Relaxed structures: P6322 SrTa4O11(11-20) on F-43m GaAs(110)

1 cell of SrTa4O11(11-20) on 6 of GaAs(110), with [1-100] along [001]; the film is strained by +4.5% and −2.9% in the plane and −1.2% along its normal. The learned potential PET-MAD placed the film on the substrate, for up to three pairs of terminations. DFT then relaxed up to 6 Å on each side of the interface, with the rest of the substrate held and the rest of the film rigid, and the same atoms of each slab alone.

The interface (72 As, 72 Ga, 132 O, 12 Sr and 48 Ta atoms), relaxed in r2SCAN+rVV10:
336
Lattice="0 11.2994 0 -11.9848 0 0 0 0 56" pbc="T T F"
As -7.998 1.229 6.784
As -4.003 1.229 6.784
As -0.008 1.229 6.784
As -7.998 6.878 6.784
As -4.003 6.878 6.784
As -0.008 6.878 6.784
Ga -9.995 2.421 7.453
Ga -6 2.421 7.453
Ga -2.005 2.421 7.453
Ga -9.995 8.071 7.453
Ga -6 8.071 7.453
Ga -2.005 8.071 7.453
Ga -7.991 0.015 8.937
Ga -3.996 0.015 8.937
Ga -0.001 0.015 8.937
Ga -7.991 5.665 8.937
Ga -3.996 5.665 8.937
Ga -0.001 5.665 8.937
As -9.99 4.246 9.037
As -5.995 4.246 9.037
As -2 4.246 9.037
As -9.99 9.896 9.037
As -5.995 9.896 9.037
As -2 9.896 9.037
As -7.991 1.387 11.003
As -3.996 1.387 11.003
As -0.001 1.387 11.003
Ga -9.987 2.811 11.034
Ga -5.992 2.811 11.034
Ga -1.998 2.811 11.034
As -7.991 7.037 11.003
As -3.996 7.037 11.003
As -0.001 7.037 11.003
Ga -9.987 8.46 11.034
Ga -5.992 8.46 11.034
Ga -1.998 8.46 11.034
Ga -7.99 0 13.016
Ga -3.995 0 13.016
Ga 0 0 13.016
As -9.987 4.237 13.016
As -5.992 4.237 13.016
As -1.997 4.237 13.016
Ga -7.99 5.65 13.016
Ga -3.995 5.65 13.016
Ga 0 5.65 13.016
As -9.987 9.887 13.016
As -5.992 9.887 13.016
As -1.997 9.887 13.016
As -7.99 1.412 15.014
As -3.995 1.412 15.014
As 0 1.412 15.014
Ga -9.987 2.825 15.014
Ga -5.992 2.825 15.014
Ga -1.997 2.825 15.014
As -7.99 7.062 15.014
As -3.995 7.062 15.014
As 0 7.062 15.014
Ga -9.987 8.475 15.014
Ga -5.992 8.475 15.014
Ga -1.997 8.475 15.014
Ga -7.99 0 17.011
Ga -3.995 0 17.011
Ga 0 0 17.011
As -9.987 4.237 17.011
As -5.992 4.237 17.011
As -1.997 4.237 17.011
Ga -7.99 5.65 17.011
Ga -3.995 5.65 17.011
Ga 0 5.65 17.011
As -9.987 9.887 17.011
As -5.992 9.887 17.011
As -1.997 9.887 17.011
As -7.99 1.412 19.009
As -3.995 1.412 19.009
As 0 1.412 19.009
Ga -9.987 2.825 19.009
Ga -5.992 2.825 19.009
Ga -1.997 2.825 19.009
As -7.99 7.062 19.009
As -3.995 7.062 19.009
As 0 7.062 19.009
Ga -9.987 8.475 19.009
Ga -5.992 8.475 19.009
Ga -1.997 8.475 19.009
Ga -7.99 0 21.006
Ga -3.995 0 21.006
Ga 0 0 21.006
As -9.987 4.237 21.006
As -5.992 4.237 21.006
As -1.997 4.237 21.006
Ga -7.99 5.65 21.006
Ga -3.995 5.65 21.006
Ga 0 5.65 21.006
As -9.987 9.887 21.006
As -5.992 9.887 21.006
As -1.997 9.887 21.006
As -7.99 1.412 23.003
As -3.995 1.412 23.003
As 0 1.412 23.003
Ga -9.987 2.825 23.003
Ga -5.992 2.825 23.003
Ga -1.997 2.825 23.003
As -7.99 7.062 23.003
As -3.995 7.062 23.003
As 0 7.062 23.003
Ga -9.987 8.475 23.003
Ga -5.992 8.475 23.003
Ga -1.997 8.475 23.003
Ga -8.024 11.228 24.94
Ga -0.01 0.01 25.001
As -9.998 4.271 24.991
As -5.974 4.281 24.96
As -1.968 4.259 24.973
Ga -8.011 5.674 25.011
Ga -3.944 5.678 25.003
As -6.009 9.838 25.006
As -10.046 9.87 24.988
Ga -4.001 11.23 24.969
Ga -11.982 5.729 25.09
As -1.972 9.856 25.07
As -8.026 1.399 26.85
Ga -6.021 2.703 26.823
As -3.991 1.38 26.92
Ga -1.994 2.794 26.907
As -11.955 1.45 26.962
Ga -9.986 2.881 26.991
As -3.896 7.129 27.021
As -8.125 7.194 26.979
Ga -5.992 8.37 26.976
Ga -10.101 8.613 27.086
Ga -1.873 8.535 27.188
As -11.972 6.976 27.27
As -6.205 4.466 28.433
Ga -3.9 5.288 28.581
Ga -8.355 5.496 28.662
Ga -7.916 11.233 28.739
Ga -3.854 11.109 28.758
Ga -0.13 4.982 28.994
As -5.91 9.776 28.958
Ga -11.784 0.22 29.066
As -2.189 3.711 29.083
As -9.945 9.914 29.145
As -9.969 3.858 29.208
As -1.779 10.022 29.309
O -7.445 1.052 30.296
O -4.255 5.713 30.483
O -4.066 0.541 30.704
O -11.572 1.4 30.658
O -5.403 3.094 30.755
O -7.762 5.85 30.785
O -0.305 5.088 30.933
Ta -5.907 5.011 30.97
Ta -5.787 1.337 31.11
O -7.768 8.48 31.245
O -4.02 9.112 31.4
Ta -5.918 8.862 31.505
Sr -2.73 7.014 31.863
Sr -8.901 10.728 31.913
Ta -2.865 10.647 31.951
O -6.272 10.71 32.048
Ta -8.747 6.962 32.106
O -5.697 6.985 32.059
O -11.354 10.615 32.2
O -0.35 7.184 32.252
O -1.681 0.786 32.526
Ta -11.768 1.275 32.462
O -9.954 8.407 32.454
O -10.029 5.634 32.633
O -1.739 9.307 32.596
Ta -11.962 5.135 32.698
O -6.122 4.419 32.786
O -5.912 1.716 32.948
O -11.865 3.203 32.934
Ta -11.802 8.862 32.981
O -9.973 1.255 33.378
O -1.8 5.232 33.443
O -3.979 10.991 33.466
O -5.89 8.897 33.589
O -7.832 6.833 33.702
O -7.766 0.018 34.148
O -4.021 6.429 34.079
Ta -5.834 6.919 34.136
Ta -5.904 10.939 34.11
Ta -5.911 3.236 34.362
O -4.021 3.616 34.434
O -7.783 2.858 34.523
O -11.509 7.687 34.516
O -0.12 10.075 34.504
Ta -8.956 1.361 35.039
Sr -2.788 1.37 35.013
O -11.531 5.034 35.014
O -0.266 1.422 35.059
Sr -8.988 5.056 35.104
Ta -2.852 5.085 35.067
O -6.292 5.163 35.111
O -5.428 1.338 35.16
O -10.004 2.864 35.724
O -1.81 3.597 35.728
O -5.887 10.198 35.84
Ta -11.891 3.21 35.926
O -5.822 7.61 35.863
O -10.002 0.019 35.995
O -1.772 6.471 35.963
Ta -11.884 6.95 36.145
Ta -11.876 10.835 36.145
O -5.887 3.244 36.584
O -10.004 6.813 36.595
O -1.77 10.972 36.595
O -7.759 1.166 36.719
O -4.019 5.325 36.716
O -11.881 8.894 36.738
Ta -5.891 1.301 37.172
Ta -5.885 5.183 37.172
O -4.029 0.757 37.257
O -7.744 5.732 37.258
Ta -5.888 8.893 37.397
O -11.939 1.973 37.472
O -11.819 4.513 37.471
O -7.782 8.546 37.565
O -3.992 9.241 37.566
Ta -8.885 7.035 38.199
O -5.496 6.993 38.204
Sr -2.892 7.047 38.204
O -0.286 6.989 38.196
Sr -8.884 10.741 38.203
O -11.489 10.798 38.196
O -6.28 10.795 38.204
Ta -2.892 10.755 38.197
O -9.989 8.538 38.844
O -1.784 9.253 38.846
O -5.872 1.972 38.931
O -5.897 4.519 38.934
Ta -11.881 8.893 39.006
O -1.753 0.752 39.154
Ta -11.884 1.3 39.23
Ta -11.876 5.186 39.23
O -10.024 5.739 39.154
O -10.004 1.163 39.679
O -1.77 5.323 39.679
O -5.887 8.894 39.668
O -11.881 3.244 39.823
O -7.759 6.816 39.804
O -4.019 10.975 39.8
O -7.744 0.082 40.342
O -4.029 6.407 40.341
Ta -5.891 6.951 40.257
Ta -5.885 10.832 40.257
Ta -5.888 3.243 40.481
O -7.782 2.896 40.65
O -3.992 3.591 40.65
O -11.939 7.623 40.556
O -11.819 10.163 40.555
O -5.496 1.344 41.289
O -0.286 1.34 41.28
Ta -8.885 1.385 41.283
Sr -2.892 1.397 41.289
O -11.489 5.149 41.28
Sr -8.884 5.092 41.287
O -6.28 5.146 41.288
Ta -2.892 5.105 41.281
O -9.989 2.889 41.928
O -1.784 3.603 41.931
O -5.872 7.621 42.015
O -5.897 10.168 42.019
Ta -11.881 3.243 42.09
O -10.024 0.089 42.239
O -1.753 6.402 42.238
Ta -11.884 6.95 42.314
Ta -11.876 10.835 42.314
O -5.887 3.244 42.752
O -10.004 6.813 42.764
O -1.77 10.972 42.764
O -7.759 1.166 42.888
O -4.019 5.325 42.885
O -11.881 8.894 42.907
Ta -5.891 1.301 43.341
Ta -5.885 5.183 43.341
O -4.029 0.757 43.425
O -7.744 5.732 43.427
O -11.914 1.939 43.62
O -11.844 4.546 43.621
Ta -5.888 8.893 43.566
O -7.8 8.564 43.696
O -3.974 9.223 43.699
O -5.52 7 44.373
Sr -3.025 7.03 44.409
O -0.34 6.984 44.356
Ta -8.809 7.063 44.374
Ta -2.966 10.725 44.372
O -11.436 10.802 44.357
Sr -8.752 10.757 44.408
O -6.256 10.79 44.374
O -6.196 2.067 45.015
O -5.58 4.421 45.015
O -9.998 8.549 44.976
O -1.774 9.241 44.981
Ta -11.88 8.891 45.126
O -1.773 0.792 45.344
Ta -11.946 1.174 45.32
Ta -11.814 5.312 45.32
O -10.003 5.696 45.344
O -11.883 3.244 45.816
O -9.931 1.225 45.881
O -1.843 5.262 45.881
O -7.839 6.85 45.993
O -5.888 8.894 45.986
O -3.94 10.94 45.99
Ta -5.888 3.24 46.589
O -11.881 7.563 46.642
O -11.872 10.219 46.644
Ta -6.033 7.001 46.77
Ta -5.742 10.774 46.767
O -7.732 0.015 46.977
O -4.039 6.471 46.978
O -5.377 1.498 47.307
O -7.753 2.784 47.293
O -4.019 3.702 47.286
O -6.399 4.991 47.307
O -0.195 1.361 47.361
O -11.576 5.123 47.36
Ta -8.985 1.327 47.464
Ta -2.789 5.158 47.463
Sr -2.978 1.23 47.787
Ta -11.88 3.241 47.757
Sr -8.802 5.247 47.784
O -6.564 7.493 48.343
O -5.203 10.301 48.344
O -10.141 2.917 48.397
O -1.632 3.568 48.4
Ta -11.961 7.076 48.465
Ta -11.796 10.705 48.466
O -10.052 0.234 48.703
O -1.721 6.253 48.702
O -11.878 8.89 49.081
O -1.305 0.031 49.219
O -10.47 6.448 49.22

The strained slab of P6322 SrTa4O11(11-20) alone (132 O, 12 Sr and 48 Ta atoms), relaxed in r2SCAN+rVV10:
192
Lattice="0 11.2994 0 -11.9848 0 0 0 0 32" pbc="T T F"
O -7.312 0.796 6.532
O -4.487 5.664 6.532
O -5.9 3.229 6.67
O -4.064 0.599 7.05
O -7.735 5.861 7.05
Ta -5.813 1.415 7.277
Ta -5.986 5.044 7.276
O -11.279 1.864 7.423
O -0.524 4.603 7.419
O -7.653 8.555 7.368
O -4.145 9.205 7.369
Sr -2.834 6.874 7.969
Ta -5.899 8.88 7.982
Sr -8.964 10.885 7.971
Ta -8.797 6.96 8.28
Ta -3.002 10.801 8.281
O -5.606 6.998 8.381
O -11.37 10.639 8.449
O -6.193 10.762 8.38
O -0.428 7.124 8.453
O -10.043 8.409 8.462
O -1.754 9.354 8.461
O -1.758 0.818 8.794
O -10.042 5.645 8.792
Ta -11.756 1.321 8.991
Ta -0.043 5.137 8.989
O -5.891 1.909 9.096
O -5.906 4.547 9.093
Ta -11.891 8.881 9.17
O -9.927 1.221 9.734
O -1.872 5.242 9.733
O -11.891 3.233 9.836
O -7.854 6.866 9.87
O -5.9 8.882 9.913
O -3.944 10.896 9.871
O -7.77 0.031 10.392
O -4.028 6.434 10.39
Ta -5.843 6.816 10.421
Ta -5.955 10.949 10.42
Ta -5.899 3.232 10.616
O -11.559 7.704 10.727
O -0.236 10.063 10.725
O -7.776 2.876 10.769
O -4.022 3.59 10.77
O -5.45 1.328 11.381
O -0.271 1.329 11.358
Ta -8.961 1.387 11.367
Sr -2.783 1.378 11.351
O -11.527 5.138 11.358
Sr -9.015 5.088 11.351
O -6.348 5.137 11.379
Ta -2.837 5.079 11.367
O -9.979 2.875 12.054
Ta -11.891 3.233 12.094
O -1.819 3.591 12.055
O -5.862 7.575 12.121
O -5.934 10.191 12.121
O -1.796 6.483 12.253
O -10.001 11.283 12.253
Ta -11.895 6.939 12.402
Ta -11.887 10.825 12.401
O -5.898 3.234 12.84
O -10.015 6.803 12.851
O -1.782 10.962 12.851
O -7.771 1.156 12.976
O -4.03 5.315 12.972
O -11.892 8.884 12.995
Ta -5.902 1.291 13.428
Ta -5.897 5.172 13.428
O -4.04 0.747 13.513
O -7.755 5.722 13.514
O -11.95 1.963 13.728
O -11.831 4.503 13.727
Ta -5.899 8.882 13.653
O -7.794 8.536 13.821
O -4.004 9.23 13.822
Ta -8.896 7.025 14.455
O -5.507 6.983 14.46
Sr -2.903 7.036 14.46
O -0.297 6.979 14.452
Sr -8.895 10.731 14.459
Ta -2.904 10.745 14.453
O -11.5 10.788 14.452
O -6.291 10.785 14.46
O -10.001 8.528 15.1
O -1.795 9.243 15.102
O -5.884 1.961 15.187
O -5.909 4.508 15.191
Ta -11.892 8.883 15.262
O -1.764 0.742 15.41
O -10.035 5.728 15.41
Ta -11.895 1.29 15.486
Ta -11.887 5.175 15.486
O -10.015 1.153 15.935
O -1.782 5.312 15.935
O -5.898 8.883 15.924
O -11.892 3.234 16.079
O -7.771 6.806 16.06
O -4.03 10.964 16.056
Ta -5.902 6.94 16.513
Ta -5.897 10.822 16.513
O -7.755 0.072 16.598
O -4.04 6.396 16.597
Ta -5.899 3.233 16.737
O -11.95 7.613 16.812
O -11.831 10.152 16.811
O -7.794 2.886 16.906
O -4.004 3.58 16.906
O -5.507 1.333 17.545
O -0.297 1.329 17.536
Ta -8.896 1.375 17.539
Sr -2.903 1.387 17.545
O -11.5 5.138 17.536
Sr -8.895 5.081 17.543
O -6.291 5.135 17.544
Ta -2.904 5.095 17.538
O -10.001 2.878 18.184
O -1.795 3.593 18.187
Ta -11.892 3.233 18.346
O -5.884 7.611 18.271
O -5.909 10.158 18.275
O -10.035 0.078 18.495
O -1.764 6.391 18.494
Ta -11.895 6.939 18.57
Ta -11.887 10.825 18.57
O -5.898 3.234 19.009
O -10.015 6.803 19.02
O -1.782 10.962 19.02
O -7.771 1.156 19.145
O -4.03 5.315 19.141
O -11.892 8.884 19.163
Ta -5.902 1.291 19.597
Ta -5.897 5.172 19.597
O -4.04 0.747 19.681
O -7.755 5.722 19.683
Ta -5.899 8.882 19.822
O -11.925 1.929 19.876
O -11.855 4.535 19.877
O -7.811 8.554 19.952
O -3.985 9.213 19.955
O -5.532 6.989 20.628
O -0.351 6.974 20.612
Ta -8.82 7.052 20.63
Ta -2.978 10.714 20.628
O -11.448 10.791 20.613
O -6.268 10.78 20.63
Sr -3.036 7.019 20.665
Sr -8.763 10.746 20.664
O -10.01 8.539 21.232
O -1.785 9.231 21.237
O -6.208 2.057 21.271
O -5.591 4.411 21.271
Ta -11.891 8.881 21.382
O -1.785 0.782 21.6
Ta -11.958 1.163 21.576
Ta -11.825 5.302 21.576
O -10.014 5.686 21.6
O -9.942 1.214 22.137
O -11.894 3.233 22.072
O -1.854 5.252 22.137
O -7.85 6.839 22.249
O -5.899 8.883 22.242
O -3.951 10.93 22.246
Ta -5.899 3.229 22.845
O -11.892 7.552 22.898
O -11.883 10.209 22.9
Ta -6.044 6.991 23.026
Ta -5.753 10.764 23.023
O -7.743 0.005 23.234
O -4.05 6.461 23.234
O -7.765 2.773 23.549
O -4.03 3.692 23.543
O -0.206 1.351 23.617
O -5.389 1.488 23.563
O -6.41 4.981 23.563
O -11.587 5.112 23.616
Ta -8.996 1.316 23.72
Ta -2.801 5.148 23.719
Sr -2.99 1.219 24.043
Ta -11.892 3.231 24.013
Sr -8.814 5.236 24.04
O -6.575 7.482 24.599
O -5.215 10.291 24.6
O -10.152 2.907 24.653
O -1.644 3.557 24.656
Ta -11.972 7.066 24.721
Ta -11.807 10.695 24.722
O -10.063 0.224 24.959
O -1.732 6.243 24.958
O -11.889 8.879 25.337
O -1.316 0.02 25.475
O -10.481 6.438 25.477

The interface (72 As, 72 Ga, 132 O, 12 Sr and 48 Ta atoms), relaxed in r2SCAN+rVV10:
336
Lattice="0 11.2994 0 -11.9848 0 0 0 0 57.6" pbc="T T F"
As -7.998 1.229 7.257
As -4.003 1.229 7.257
As -0.008 1.229 7.257
As -7.998 6.878 7.257
As -4.003 6.878 7.257
As -0.008 6.878 7.257
Ga -9.995 2.421 7.926
Ga -6 2.421 7.926
Ga -2.005 2.421 7.926
Ga -9.995 8.071 7.926
Ga -6 8.071 7.926
Ga -2.005 8.071 7.926
Ga -7.991 0.015 9.41
Ga -3.996 0.015 9.41
Ga -0.001 0.015 9.41
Ga -7.991 5.665 9.41
Ga -3.996 5.665 9.41
Ga -0.001 5.665 9.41
As -9.99 4.246 9.51
As -5.995 4.246 9.51
As -2 4.246 9.51
As -9.99 9.896 9.51
As -5.995 9.896 9.51
As -2 9.896 9.51
As -7.991 1.387 11.476
As -3.996 1.387 11.476
As -0.001 1.387 11.476
Ga -9.987 2.811 11.508
Ga -5.992 2.811 11.508
Ga -1.998 2.811 11.508
As -7.991 7.037 11.476
As -3.996 7.037 11.476
As -0.001 7.037 11.476
Ga -9.987 8.46 11.508
Ga -5.992 8.46 11.508
Ga -1.998 8.46 11.508
Ga -7.99 0 13.489
Ga -3.995 0 13.489
Ga 0 0 13.489
As -9.987 4.237 13.489
As -5.992 4.237 13.489
As -1.997 4.237 13.489
Ga -7.99 5.65 13.489
Ga -3.995 5.65 13.489
Ga 0 5.65 13.489
As -9.987 9.887 13.489
As -5.992 9.887 13.489
As -1.997 9.887 13.489
As -7.99 1.412 15.487
As -3.995 1.412 15.487
As 0 1.412 15.487
Ga -9.987 2.825 15.487
Ga -5.992 2.825 15.487
Ga -1.997 2.825 15.487
As -7.99 7.062 15.487
As -3.995 7.062 15.487
As 0 7.062 15.487
Ga -9.987 8.475 15.487
Ga -5.992 8.475 15.487
Ga -1.997 8.475 15.487
Ga -7.99 0 17.484
Ga -3.995 0 17.484
Ga 0 0 17.484
As -9.987 4.237 17.484
As -5.992 4.237 17.484
As -1.997 4.237 17.484
Ga -7.99 5.65 17.484
Ga -3.995 5.65 17.484
Ga 0 5.65 17.484
As -9.987 9.887 17.484
As -5.992 9.887 17.484
As -1.997 9.887 17.484
As -7.99 1.412 19.482
As -3.995 1.412 19.482
As 0 1.412 19.482
Ga -9.987 2.825 19.482
Ga -5.992 2.825 19.482
Ga -1.997 2.825 19.482
As -7.99 7.062 19.482
As -3.995 7.062 19.482
As 0 7.062 19.482
Ga -9.987 8.475 19.482
Ga -5.992 8.475 19.482
Ga -1.997 8.475 19.482
Ga -7.99 0 21.479
Ga -3.995 0 21.479
Ga 0 0 21.479
As -9.987 4.237 21.479
As -5.992 4.237 21.479
As -1.997 4.237 21.479
Ga -7.99 5.65 21.479
Ga -3.995 5.65 21.479
Ga 0 5.65 21.479
As -9.987 9.887 21.479
As -5.992 9.887 21.479
As -1.997 9.887 21.479
As -7.99 1.412 23.477
As -3.995 1.412 23.477
As 0 1.412 23.477
Ga -9.987 2.825 23.477
Ga -5.992 2.825 23.477
Ga -1.997 2.825 23.477
As -7.99 7.062 23.477
As -3.995 7.062 23.477
As 0 7.062 23.477
Ga -9.987 8.475 23.477
Ga -5.992 8.475 23.477
Ga -1.997 8.475 23.477
As -6.004 4.27 25.41
Ga -8.03 5.637 25.433
Ga -3.97 5.602 25.423
As -5.985 9.895 25.435
Ga -3.968 11.271 25.426
As -10.017 4.221 25.467
As -1.965 4.207 25.546
Ga -11.977 5.684 25.538
As -10.029 9.876 25.545
As -1.964 9.872 25.473
Ga -8.009 11.266 25.453
Ga -0.012 0.087 25.58
As -8.009 1.477 27.366
As -4.001 1.486 27.362
Ga -10.123 2.738 27.419
Ga -6.019 2.866 27.378
As -4.016 7.039 27.391
As -7.963 7.123 27.4
Ga -1.987 8.417 27.444
Ga -5.967 8.531 27.451
Ga -1.891 2.732 27.567
Ga -9.984 8.471 27.603
As -11.98 7.022 27.674
As -0.001 1.211 27.755
Ga -4.089 10.94 28.844
Ga -8.005 5.276 28.89
Ga -4.112 5.294 29.034
Ga -7.792 11.228 29.176
As -9.972 4.074 29.43
As -6.069 4.014 29.537
As -2.291 9.537 29.546
Ga -11.981 5.425 29.628
As -5.981 9.67 29.593
As -2.114 4.117 29.702
As -9.696 9.828 29.774
Ga -0.089 10.351 30.165
O -7.642 0.784 31.093
O -4.119 1.949 31.249
O -0.121 8.837 31.43
O -11.777 5.838 31.452
O -0.367 0.264 31.598
Ta -5.885 1.417 31.806
O -11.533 3.21 32.188
Ta -2.894 3.204 32.229
Sr -8.926 3.338 32.175
Ta -8.996 10.849 32.196
O -5.29 10.978 32.222
Sr -2.863 10.824 32.25
O -6.533 3.128 32.358
O -9.952 1.088 32.64
O -5.725 5.937 32.64
O -1.927 1.803 32.913
O -1.834 4.62 32.944
Ta -11.897 1.462 33.002
O -6.014 8.73 33.04
O -10.101 9.587 33.036
Ta -11.856 4.982 33.075
Ta -11.948 8.772 33.241
O -4.141 3.534 33.547
O -10.022 4.995 33.627
O -7.782 10.707 33.56
O -1.759 9.156 33.654
O -5.852 1.35 33.765
O -11.886 6.988 33.766
Ta -5.905 7.101 33.959
Ta -5.826 10.517 34.2
Ta -6.034 3.404 34.307
O -11.924 0.088 34.392
O -7.893 3.78 34.389
O -3.949 10.263 34.367
O -7.78 6.657 34.513
O -4.033 7.431 34.548
O -11.932 2.675 34.576
O -5.541 5.073 35.195
O -0.338 5.138 35.201
Sr -2.975 5.216 35.221
Sr -8.873 8.886 35.249
Ta -8.878 5.256 35.267
Ta -2.949 8.836 35.298
O -11.489 8.943 35.278
O -6.372 8.979 35.341
O -10.006 6.727 35.886
O -1.804 7.362 35.86
O -5.888 0.055 35.977
O -5.988 2.662 36.019
Ta -11.901 7.022 36.081
O -10.085 3.943 36.205
O -1.747 10.191 36.185
Ta -11.922 3.406 36.306
Ta -11.918 10.784 36.266
O -1.827 3.471 36.723
O -10.045 10.61 36.711
O -11.924 1.378 36.845
O -5.89 6.989 36.834
O -7.823 4.967 36.863
O -4.004 9.063 36.878
Ta -5.932 5.055 37.307
Ta -5.926 8.936 37.307
O -4.07 4.511 37.392
O -7.785 9.486 37.393
Ta -5.928 1.347 37.532
O -11.979 5.727 37.607
O -11.86 8.267 37.606
O -7.823 1 37.7
O -4.033 1.695 37.7
Sr -8.925 3.196 38.338
O -6.321 3.25 38.339
Ta -2.933 3.209 38.332
O -11.53 3.253 38.331
O -5.537 10.747 38.339
O -0.327 10.743 38.331
Ta -8.925 10.789 38.334
Sr -2.932 10.8 38.339
O -10.03 0.993 38.979
O -1.824 1.707 38.981
Ta -11.921 1.347 39.141
O -5.913 5.725 39.066
O -5.938 8.272 39.069
O -1.794 4.506 39.289
O -10.064 9.492 39.289
Ta -11.924 5.054 39.365
Ta -11.916 8.939 39.364
O -5.927 1.348 39.803
O -10.044 4.917 39.814
O -1.811 9.076 39.814
O -4.059 3.429 39.935
O -7.8 10.57 39.939
O -11.921 6.998 39.958
Ta -5.926 3.287 40.392
Ta -5.932 10.704 40.392
O -7.785 3.836 40.477
O -4.07 10.16 40.476
Ta -5.928 6.997 40.616
O -11.979 0.077 40.691
O -11.86 2.617 40.69
O -7.823 6.65 40.785
O -4.033 7.345 40.785
Ta -8.925 5.139 41.418
O -5.537 5.097 41.424
O -0.327 5.093 41.415
Sr -2.932 5.151 41.424
Sr -8.925 8.845 41.422
O -11.53 8.902 41.415
O -6.321 8.899 41.423
Ta -2.933 8.859 41.416
O -10.03 6.642 42.063
O -1.824 7.357 42.066
O -5.913 0.076 42.15
O -5.938 2.623 42.154
Ta -11.921 6.997 42.225
Ta -11.916 3.29 42.449
O -10.064 3.843 42.374
O -1.794 10.155 42.373
Ta -11.924 10.703 42.449
O -1.811 3.427 42.899
O -5.927 6.998 42.888
O -10.044 10.567 42.899
O -11.921 1.348 43.042
O -7.8 4.92 43.023
O -4.059 9.079 43.02
Ta -5.932 5.055 43.476
Ta -5.926 8.936 43.476
O -4.07 4.511 43.56
O -7.785 9.486 43.562
Ta -5.928 1.347 43.701
O -11.979 5.727 43.776
O -11.86 8.267 43.775
O -7.823 1 43.869
O -4.033 1.695 43.869
Ta -2.947 3.215 44.54
O -11.486 3.256 44.472
O -0.371 10.74 44.473
Ta -8.912 10.779 44.541
O -6.31 3.197 44.585
Sr -8.875 3.251 44.59
Sr -2.982 10.743 44.591
O -5.547 10.801 44.582
O -10.026 1.025 45.084
O -1.827 1.675 45.089
O -6.041 5.761 45.192
O -5.816 8.238 45.197
Ta -11.92 1.347 45.259
O -1.806 4.483 45.503
Ta -11.911 4.94 45.493
Ta -11.934 9.052 45.493
O -10.055 9.516 45.501
O -11.92 6.997 45.964
O -1.774 9.097 46.147
O -4.04 3.342 46.158
O -10.084 4.895 46.151
O -7.819 10.651 46.161
O -5.929 1.345 46.383
Ta -5.892 3.242 46.718
Ta -5.93 6.996 46.728
Ta -5.965 10.745 46.714
O -11.846 0.035 46.753
O -0.005 2.663 46.752
O -4.087 10.16 46.848
O -7.769 3.828 46.852
O -7.832 6.554 47.12
O -4.026 7.435 47.121
O -5.325 5.17 47.42
O -6.536 8.821 47.422
O -0.346 5.137 47.521
O -11.511 8.858 47.517
Ta -8.932 5.087 47.862
Ta -11.919 6.996 47.891
Ta -2.927 8.904 47.861
Sr -2.853 5.086 48.056
Sr -9.009 8.914 48.057
O -10.182 6.637 48.535
O -1.671 7.361 48.533
Ta -11.909 3.127 48.589
O -5.817 3.118 48.59
Ta -11.937 10.865 48.589
O -6.037 10.869 48.586
O -10.209 3.916 48.8
O -1.656 10.087 48.793
O -5.928 6.995 48.931
O -11.916 1.346 49.253
Ta -5.936 5.01 49.286
Ta -5.924 8.98 49.287
O -1.381 3.761 49.407
O -10.491 10.219 49.418
O -7.868 4.976 49.461
O -3.991 9.01 49.458
O -4.518 4.979 50.323
O -7.342 9.009 50.325
